Relaxed structures: P63/mmc MnAs(10-10) on Fm-3m NaCl(100)

3 cells of MnAs(10-10) on 4 of NaCl(100), with [0001] along [001]; the film is strained by −0.9% and −2.4% in the plane and +1.8% along its normal. The learned potential PET-MAD placed the film on the substrate, for up to three pairs of terminations. DFT then relaxed up to 6 Å on each side of the interface, with the rest of the substrate held and the rest of the film rigid, and the same atoms of each slab alone.

The interface (24 As, 28 Cl, 24 Mn and 28 Na atoms), relaxed in r2SCAN+rVV10:
104
Lattice="3.9255 3.9255 0 -7.8509 7.8509 0 0 0 44.8" pbc="T T F"
Cl -1.96 1.96 6.559
Cl -5.885 5.886 6.559
Cl -1.96 5.886 6.559
Cl -5.885 9.811 6.559
Na -3.922 3.924 6.665
Na 0.003 3.925 6.665
Na -7.848 7.85 6.665
Na -3.922 7.85 6.665
Na -1.952 1.968 9.372
Cl -3.923 3.925 9.404
Cl 0.002 3.925 9.404
Na -5.877 5.893 9.372
Na -1.952 5.893 9.372
Cl -7.848 7.85 9.404
Cl -3.923 7.85 9.404
Na -5.877 9.819 9.372
Na 0 0 12.171
Cl -1.963 1.963 12.171
Cl 1.963 1.963 12.171
Na -3.926 3.926 12.171
Na 0 3.926 12.171
Cl -5.888 5.888 12.171
Cl -1.963 5.888 12.171
Na -3.925 7.851 12.171
Cl 0 0 14.947
Na -1.963 1.963 14.947
Na 1.963 1.963 14.947
Cl -3.925 3.925 14.947
Cl 0 3.926 14.947
Na -5.888 5.888 14.947
Na -1.963 5.888 14.947
Cl -3.925 7.851 14.947
Na 0 0 17.722
Cl -1.963 1.963 17.722
Cl 1.963 1.963 17.722
Na -3.926 3.926 17.722
Na 0 3.926 17.722
Cl -5.888 5.888 17.722
Cl -1.963 5.888 17.722
Na -3.925 7.851 17.722
Na -1.978 9.818 20.439
Cl -0.009 3.907 20.498
Cl 3.907 3.917 20.514
Na 1.929 5.867 20.457
Cl -3.943 7.853 20.491
Cl -0.01 7.852 20.478
Na -5.911 9.788 20.54
Na -1.963 5.889 20.552
Cl -1.98 9.806 23.135
Cl 1.939 5.888 23.168
Na -0.005 7.852 23.231
Na -0.013 3.911 23.256
Na 3.893 3.919 23.301
Na -3.956 7.833 23.26
Cl -1.992 5.896 23.381
Cl -5.894 9.782 23.517
As 2.932 4.8 26.307
As 0.331 7.403 26.296
As -2.291 10.018 26.335
Mn -1.349 3.123 27.414
Mn 0.683 5.156 27.42
Mn -3.956 5.729 27.417
Mn -1.921 7.756 27.412
Mn -6.584 8.358 27.405
Mn -4.559 10.391 27.402
As 0.973 2.83 28.396
As -1.638 5.44 28.399
As -4.253 8.062 28.394
As 1.634 6.101 29.605
As -0.988 8.714 29.602
As -3.604 11.331 29.595
Mn 0.001 1.848 30.632
Mn 1.954 3.806 30.629
Mn -2.619 4.468 30.632
Mn -0.661 6.42 30.63
Mn -5.235 7.084 30.63
Mn -3.28 9.039 30.634
As -0.332 4.136 31.728
As -2.949 6.753 31.728
As -5.566 9.37 31.728
As 2.939 4.79 32.827
As 0.322 7.407 32.827
As -2.295 10.024 32.827
Mn -1.313 3.154 33.925
Mn 0.65 5.117 33.925
Mn -3.93 5.771 33.925
Mn -1.967 7.734 33.925
Mn -6.547 8.388 33.925
Mn -4.584 10.351 33.925
As 0.977 2.827 35.023
As -1.64 5.444 35.023
As -4.257 8.061 35.023
As 1.631 6.098 36.121
As -0.986 8.715 36.121
As -3.603 11.332 36.121
Mn -0.005 1.846 37.219
Mn 1.958 3.809 37.219
Mn -2.622 4.463 37.219
Mn -0.659 6.425 37.219
Mn -5.239 7.08 37.219
Mn -3.276 9.042 37.219
As -0.332 4.136 38.317
As -2.949 6.753 38.317
As -5.566 9.37 38.317

The strained slab of P63/mmc MnAs(10-10) alone (24 As and 24 Mn atoms), relaxed in r2SCAN+rVV10:
48
Lattice="3.9255 3.9255 0 -7.8509 7.8509 0 0 0 25.6" pbc="T T F"
As 2.935 4.789 6.806
As 0.318 7.406 6.806
As -2.299 10.022 6.806
Mn -1.352 3.118 7.926
Mn 0.679 5.15 7.925
Mn -3.97 5.735 7.926
Mn -1.938 7.767 7.925
Mn -6.586 8.352 7.926
Mn -4.555 10.384 7.925
As 0.972 2.826 8.916
As -1.645 5.443 8.916
As -4.262 8.06 8.916
As 1.626 6.097 10.118
As -0.991 8.714 10.118
As -3.608 11.331 10.118
Mn -0.006 1.848 11.152
Mn 1.95 3.804 11.153
Mn -2.623 4.465 11.152
Mn -0.667 6.421 11.153
Mn -5.24 7.082 11.152
Mn -3.284 9.038 11.153
As -0.337 4.134 12.251
As -2.954 6.751 12.251
As -5.571 9.368 12.251
As 2.934 4.788 13.349
As 0.318 7.405 13.349
As -2.3 10.022 13.349
Mn -1.318 3.153 14.447
Mn 0.645 5.115 14.447
Mn -3.935 5.77 14.447
Mn -1.972 7.732 14.447
Mn -6.552 8.387 14.447
Mn -4.589 10.349 14.447
As 0.972 2.826 15.545
As -1.645 5.443 15.545
As -4.262 8.059 15.545
As 1.626 6.097 16.643
As -0.991 8.714 16.643
As -3.608 11.331 16.643
Mn -0.01 1.844 17.741
Mn 1.953 3.807 17.741
Mn -2.627 4.461 17.741
Mn -0.664 6.424 17.741
Mn -5.244 7.078 17.741
Mn -3.281 9.041 17.741
As -0.337 4.134 18.839
As -2.954 6.751 18.839
As -5.571 9.368 18.839
